Relaxed structures: P63/mmc Tc(0001) on I4/mmm In(101)

13 cells of Tc(0001) on 9 of In(101), with [2-750] along [010]; the film is strained by +1.3% and +0.7% in the plane and −0.5% along its normal. The learned potential PET-MAD placed the film on the substrate, for up to three pairs of terminations. DFT then relaxed up to 6 Å on each side of the interface, with the rest of the substrate held and the rest of the film rigid, and the same atoms of each slab alone.

The interface (In45Tc78), relaxed in r2SCAN+rVV10:
123
Lattice="9.921 0 0 4.9605 8.6457 0 0 0 38.4" pbc="T T F"
In 1.653 1.05 7.338
In 4.96 1.05 7.338
In 8.268 1.05 7.338
In 3.307 3.932 7.338
In 6.614 3.932 7.338
In 9.921 3.932 7.338
In 4.961 6.814 7.338
In 8.268 6.814 7.338
In 11.575 6.814 7.338
In 3.307 0.064 10.046
In 6.614 0.064 10.046
In 9.921 0.064 10.046
In 4.961 2.946 10.046
In 8.268 2.946 10.046
In 11.575 2.946 10.046
In 6.614 5.828 10.046
In 9.921 5.828 10.046
In 13.228 5.828 10.046
In 3.307 1.969 12.677
In 6.614 1.969 12.677
In 9.921 1.969 12.677
In 4.96 4.851 12.677
In 8.268 4.851 12.677
In 11.574 4.851 12.677
In 6.614 7.733 12.677
In 9.921 7.733 12.677
In 13.228 7.733 12.677
In 1.471 0.953 15.297
In 8.107 1.002 15.338
In 9.983 3.841 15.325
In 6.764 3.941 15.3
In 11.614 6.77 15.254
In 8.317 6.851 15.307
In 4.799 1.078 15.406
In 3.385 3.91 15.382
In 4.99 6.729 15.362
In 6.284 0.593 18.041
In 2.655 0.665 18.026
In 8.573 2.916 18.008
In 5.457 3.411 18.025
In 11.563 3.483 18.015
In 3.751 5.773 18.049
In 14.493 8.608 18.009
In 7.675 5.964 18.051
In 10.628 6.404 18.055
Tc 0.897 0.552 20.427
Tc 8.118 1.205 20.391
Tc 5.427 1.883 20.448
Tc 2.784 2.509 20.409
Tc 10.038 3.203 20.442
Tc 7.349 3.908 20.397
Tc 11.943 5.2 20.381
Tc 9.267 5.853 20.449
Tc 4.683 4.552 20.461
Tc 6.549 6.574 20.461
Tc 13.843 7.206 20.458
Tc 11.175 7.85 20.466
Tc 8.534 8.492 20.454
Tc 9.267 0.124 22.464
Tc 6.605 0.773 22.477
Tc 3.931 1.427 22.476
Tc 1.264 2.104 22.464
Tc 8.497 2.772 22.454
Tc 5.84 3.43 22.474
Tc 3.158 4.086 22.459
Tc 10.415 4.753 22.468
Tc 7.727 5.428 22.469
Tc 5.061 6.094 22.498
Tc 12.322 6.738 22.48
Tc 9.658 7.405 22.495
Tc 6.984 8.097 22.475
Tc 8.125 1.217 24.749
Tc 10.029 3.212 24.748
Tc 7.359 3.869 24.75
Tc 0.873 0.552 24.761
Tc 5.452 1.878 24.75
Tc 2.779 2.553 24.756
Tc 4.686 4.535 24.75
Tc 11.94 5.209 24.76
Tc 9.268 5.866 24.761
Tc 6.6 6.533 24.758
Tc 13.846 7.206 24.757
Tc 11.18 7.87 24.756
Tc 8.505 8.533 24.762
Tc 9.278 0.108 26.848
Tc 6.607 0.773 26.848
Tc 3.936 1.438 26.848
Tc 1.265 2.103 26.848
Tc 8.514 2.768 26.848
Tc 5.843 3.433 26.848
Tc 3.172 4.098 26.848
Tc 10.422 4.763 26.848
Tc 7.751 5.428 26.848
Tc 5.08 6.093 26.848
Tc 12.33 6.758 26.848
Tc 9.659 7.423 26.848
Tc 6.988 8.088 26.848
Tc 0.891 0.55 29.042
Tc 8.141 1.215 29.042
Tc 5.47 1.88 29.042
Tc 2.799 2.545 29.042
Tc 10.049 3.21 29.042
Tc 7.378 3.875 29.042
Tc 4.707 4.54 29.042
Tc 11.957 5.205 29.042
Tc 9.286 5.87 29.042
Tc 6.615 6.535 29.042
Tc 13.865 7.2 29.042
Tc 11.194 7.865 29.042
Tc 8.523 8.53 29.042
Tc 9.28 0.104 31.119
Tc 6.609 0.769 31.119
Tc 3.938 1.434 31.119
Tc 1.267 2.099 31.119
Tc 8.517 2.764 31.119
Tc 5.846 3.429 31.119
Tc 3.175 4.094 31.119
Tc 10.425 4.759 31.119
Tc 7.754 5.425 31.119
Tc 5.083 6.09 31.119
Tc 12.333 6.755 31.119
Tc 9.662 7.42 31.119
Tc 6.991 8.085 31.119

The strained slab of P63/mmc Tc(0001) alone (Tc78), relaxed in r2SCAN+rVV10:
78
Lattice="9.921 0 0 4.9605 8.6457 0 0 0 24" pbc="T T F"
Tc 0.884 0.526 6.662
Tc 8.133 1.191 6.662
Tc 5.462 1.856 6.662
Tc 2.791 2.521 6.662
Tc 10.041 3.186 6.662
Tc 7.37 3.852 6.662
Tc 4.699 4.517 6.662
Tc 11.949 5.182 6.662
Tc 9.278 5.847 6.662
Tc 6.607 6.512 6.662
Tc 13.857 7.177 6.662
Tc 11.186 7.842 6.662
Tc 8.515 8.507 6.662
Tc 9.273 0.085 8.678
Tc 6.602 0.751 8.678
Tc 3.931 1.416 8.678
Tc 1.26 2.081 8.678
Tc 8.51 2.746 8.678
Tc 5.839 3.411 8.678
Tc 3.168 4.076 8.678
Tc 10.418 4.741 8.678
Tc 7.747 5.406 8.678
Tc 5.075 6.071 8.678
Tc 12.325 6.736 8.678
Tc 9.654 7.401 8.678
Tc 6.983 8.066 8.678
Tc 0.879 0.533 10.974
Tc 8.129 1.198 10.974
Tc 5.458 1.863 10.974
Tc 2.787 2.528 10.974
Tc 10.037 3.193 10.974
Tc 7.365 3.858 10.974
Tc 4.694 4.523 10.974
Tc 11.944 5.188 10.974
Tc 9.273 5.853 10.974
Tc 6.602 6.518 10.974
Tc 13.852 7.183 10.974
Tc 11.181 7.848 10.974
Tc 8.51 8.513 10.974
Tc 9.27 0.096 13.07
Tc 6.598 0.761 13.07
Tc 3.927 1.426 13.07
Tc 1.256 2.091 13.07
Tc 8.506 2.756 13.07
Tc 5.835 3.421 13.07
Tc 3.164 4.087 13.07
Tc 10.414 4.752 13.07
Tc 7.743 5.417 13.07
Tc 5.072 6.082 13.07
Tc 12.322 6.747 13.07
Tc 9.651 7.412 13.07
Tc 6.98 8.077 13.07
Tc 0.883 0.538 15.264
Tc 8.133 1.203 15.264
Tc 5.462 1.868 15.264
Tc 2.791 2.533 15.264
Tc 10.041 3.198 15.264
Tc 7.37 3.863 15.264
Tc 4.699 4.528 15.264
Tc 11.949 5.193 15.264
Tc 9.278 5.859 15.264
Tc 6.607 6.524 15.264
Tc 13.857 7.189 15.264
Tc 11.186 7.854 15.264
Tc 8.514 8.519 15.264
Tc 9.272 0.093 17.341
Tc 6.601 0.758 17.341
Tc 3.93 1.423 17.341
Tc 1.259 2.088 17.341
Tc 8.509 2.753 17.341
Tc 5.838 3.418 17.341
Tc 3.167 4.083 17.341
Tc 10.417 4.748 17.341
Tc 7.746 5.413 17.341
Tc 5.075 6.078 17.341
Tc 12.325 6.743 17.341
Tc 9.654 7.408 17.341
Tc 6.983 8.073 17.341
